Relaxed structures: In0.25Al0.4375Ga0.3125N/In0.0625Al0.125Ga0.8125N on Al0.1875Ga0.8125N(0001)

Each layer is strained to the substrate's lattice, and an alloy is one quasirandom cell.

Bulk In0.25Al0.4375Ga0.3125N, strained in its (0001) plane (7 Al, 5 Ga, 4 In and 16 N atoms), relaxed in r2SCAN+rVV10:
32
Lattice="6.334 0 0 -3.167 5.4854 0 0 0 10.6201" pbc="T T T"
N 1.729 0.903 0.564
N 0.051 3.77 0.612
N 4.632 0.841 0.836
N 3.133 3.627 0.764
Ga -1.558 4.588 1.311
In 0.04 1.829 1.395
Al 3.159 1.815 1.378
Al 1.569 4.562 1.386
N 3.181 1.83 3.275
N -1.579 4.541 3.296
N 1.569 4.565 3.312
N -0.036 1.835 3.486
Al 3.163 3.64 3.878
Ga 1.594 0.909 3.99
Al 4.724 0.914 3.961
Al -0.008 3.657 3.95
N 3.179 3.553 5.735
N -0.018 3.573 5.797
N 1.583 0.995 5.923
N 4.74 1.012 5.872
Ga 0.002 1.852 6.581
Ga 3.157 1.853 6.573
In 1.596 4.549 6.63
In -1.602 4.547 6.7
N 3.045 1.885 8.542
N 0.12 1.914 8.601
N 1.563 4.447 8.733
N -1.559 4.583 8.834
Al 1.6 0.945 9.286
In 4.737 0.944 9.348
Ga 3.154 3.632 9.401
Al 0.014 3.656 9.351

Bulk In0.0625Al0.125Ga0.8125N, strained in its (0001) plane (2 Al, 13 Ga, 1 In and 16 N atoms), relaxed in r2SCAN+rVV10:
32
Lattice="6.334 0 0 -3.167 5.4854 0 0 0 10.4341" pbc="T T T"
N 1.544 0.934 0.659
N 4.787 0.942 0.703
N -0.009 3.612 0.698
N 3.175 3.655 0.681
Al 0.005 1.828 1.315
Ga 3.158 1.823 1.306
Ga -1.581 4.58 1.317
Ga 1.58 4.57 1.313
N 3.157 1.822 3.243
N 0.011 1.863 3.206
N -1.549 4.564 3.261
N 1.55 4.551 3.28
Ga 1.577 0.917 3.905
Ga 4.758 0.932 3.867
Al -0.013 3.642 3.862
Ga 3.18 3.651 3.879
N -0.092 3.6 5.738
N 4.753 1.02 5.799
N 3.257 3.604 5.81
N 1.583 0.915 5.869
Ga -0.008 1.841 6.5
Ga 3.176 1.831 6.512
Ga -1.574 4.557 6.499
In 1.57 4.567 6.542
N -0.003 1.834 8.467
N 3.172 1.828 8.483
N -1.577 4.567 8.472
N 1.58 4.573 8.653
Ga 1.58 0.915 9.128
Ga 4.756 0.935 9.184
Ga -0.016 3.644 9.185
Ga 3.185 3.65 9.171

A superlattice of the two layers (16 Al, 26 Ga, 6 In and 48 N atoms), relaxed in r2SCAN:
96
Lattice="6.334 0 0 -3.167 5.4854 0 0 0 31.5813" pbc="T T T"
N 1.718 0.877 0.647
N 0.049 3.777 0.582
N 4.635 0.835 0.657
N 3.135 3.632 0.736
In 0.003 1.829 1.347
Al 3.182 1.808 1.322
Ga -1.558 4.566 1.324
Al 1.572 4.576 1.328
N 3.211 1.83 3.239
N -1.568 4.534 3.302
N 1.58 4.578 3.277
N -0.029 1.838 3.457
Al 3.171 3.639 3.86
Al 0.008 3.658 3.935
Ga 1.609 0.916 3.958
Al 4.74 0.918 3.954
N 3.18 3.554 5.731
N -0.004 3.576 5.791
N 1.592 0.999 5.909
N 4.748 1.014 5.873
Ga 0.012 1.854 6.579
Ga 3.163 1.855 6.575
In 1.604 4.553 6.641
In -1.594 4.55 6.692
N 0.124 1.917 8.621
N 3.049 1.886 8.561
N 1.566 4.454 8.755
N -1.555 4.588 8.844
Al 1.603 0.948 9.31
In 4.741 0.951 9.38
Ga 3.158 3.636 9.419
Al 0.017 3.66 9.37
N 1.727 0.908 11.226
N 0.049 3.774 11.26
N 3.132 3.631 11.415
N 4.632 0.848 11.502
Al 3.158 1.824 12.045
Ga -1.56 4.588 11.968
Al 1.568 4.562 12.038
In 0.04 1.841 12.066
N 3.177 1.845 13.961
N -1.584 4.536 13.969
N 1.564 4.559 13.972
N -0.042 1.85 14.171
Al 4.721 0.9 14.623
Al -0.007 3.674 14.645
Al 3.153 3.657 14.576
Ga 1.588 0.903 14.659
N 4.762 0.923 16.529
N -0.012 3.634 16.537
N 3.155 3.662 16.484
N 1.545 0.927 16.597
Al -0.02 1.834 17.162
Ga 3.16 1.835 17.183
Ga -1.597 4.564 17.199
Ga 1.573 4.569 17.197
N 3.153 1.831 19.127
N -0.008 1.868 19.074
N -1.563 4.556 19.15
N 1.542 4.55 19.17
Ga 1.564 0.921 19.78
Ga 4.75 0.934 19.763
Al -0.023 3.64 19.755
Ga 3.17 3.651 19.788
N -0.096 3.599 21.641
N 4.747 1.018 21.704
N 3.249 3.605 21.725
N 1.577 0.915 21.762
Ga -0.012 1.839 22.411
Ga 3.169 1.828 22.425
Ga -1.578 4.558 22.409
In 1.561 4.567 22.466
N -0.001 1.83 24.392
N 3.171 1.822 24.41
N -1.574 4.566 24.398
N 1.579 4.57 24.584
Ga 1.579 0.911 25.075
Ga 4.759 0.934 25.121
Ga -0.017 3.638 25.124
Ga 3.189 3.646 25.102
N 1.547 0.929 27.059
N 4.794 0.94 27.085
N -0.006 3.603 27.083
N 3.182 3.649 27.05
Al 0.005 1.825 27.725
Ga 3.169 1.825 27.699
Ga -1.58 4.566 27.716
Ga 1.59 4.563 27.688
N 3.172 1.832 29.644
N 0.005 1.861 29.645
N 1.563 4.541 29.649
N -1.554 4.541 29.673
Ga 1.601 0.903 30.292
Ga 4.744 0.896 30.288
Al 0.011 3.665 30.278
Ga 3.165 3.652 30.328

A superlattice of the two layers (13 Al, 27 Ga, 8 In and 48 N atoms), relaxed in r2SCAN:
96
Lattice="6.334 0 0 -3.167 5.4854 0 0 0 31.5813" pbc="T T T"
N -0.034 1.842 0.643
N 3.212 1.836 0.649
N -1.573 4.53 0.654
N 1.586 4.579 0.861
Ga 1.586 0.921 1.27
Al 4.759 0.944 1.327
Al -0.011 3.632 1.292
Al 3.191 3.634 1.278
N -0.021 3.533 3.134
N 3.204 3.539 3.118
N 1.585 0.996 3.222
N 4.764 1.021 3.227
Ga 0.02 1.836 3.948
Ga 3.162 1.837 3.913
In 1.594 4.54 3.933
In -1.58 4.554 4.03
N 3.044 1.867 5.877
N 0.129 1.9 5.952
N 1.564 4.434 6.047
N -1.552 4.574 6.164
Al 1.606 0.93 6.626
In 4.739 0.928 6.67
Al 0.02 3.649 6.679
Ga 3.155 3.623 6.717
N 1.733 0.894 8.517
N 0.053 3.768 8.556
N 3.134 3.622 8.7
N 4.633 0.836 8.778
In 0.041 1.825 9.328
Al 3.161 1.812 9.317
Ga -1.557 4.58 9.256
Al 1.573 4.557 9.322
N 3.181 1.834 11.209
N -1.581 4.54 11.243
N 1.57 4.562 11.241
N -0.038 1.836 11.417
Al 3.156 3.639 11.82
Ga 1.595 0.917 11.92
Al 4.722 0.91 11.881
Al -0.002 3.657 11.882
N -0.004 3.577 13.726
N 3.154 3.556 13.682
N 4.731 1.006 13.778
N 1.58 1.014 13.852
Ga -0.019 1.848 14.492
Ga 3.166 1.847 14.503
In -1.602 4.558 14.583
In 1.585 4.569 14.595
N 3.155 1.847 16.488
N -0.007 1.886 16.5
N -1.559 4.568 16.698
N 1.541 4.56 16.729
Ga 1.572 0.95 17.216
Ga 4.744 0.966 17.201
Al -0.025 3.64 17.245
Ga 3.173 3.639 17.262
N 4.741 1.04 19.134
N -0.1 3.593 19.108
N 1.577 0.929 19.193
N 3.246 3.6 19.18
Ga -1.582 4.567 19.837
Ga -0.014 1.839 19.854
Ga 3.165 1.832 19.871
In 1.56 4.584 19.877
N -0.008 1.831 21.812
N 3.166 1.826 21.832
N -1.583 4.572 21.81
N 1.575 4.575 21.988
Ga 1.574 0.914 22.476
Ga 4.751 0.934 22.528
Ga -0.022 3.646 22.521
Ga 3.18 3.653 22.509
N 1.541 0.933 24.433
N 3.173 3.656 24.449
N 4.785 0.942 24.476
N -0.012 3.612 24.464
Al 0.003 1.829 25.083
Ga 3.156 1.824 25.076
Ga -1.583 4.578 25.09
Ga 1.577 4.568 25.083
N 3.156 1.822 27.008
N 0.012 1.863 26.97
N 1.549 4.549 27.045
N -1.549 4.561 27.03
Ga 4.759 0.929 27.627
Al -0.012 3.641 27.629
Ga 3.179 3.65 27.648
Ga 1.576 0.916 27.669
N -0.086 3.6 29.503
N 1.584 0.913 29.631
N 4.756 1.017 29.551
N 3.255 3.605 29.574
Ga -0.008 1.837 30.26
Ga 3.182 1.827 30.267
Ga -1.571 4.556 30.262
In 1.572 4.573 30.315
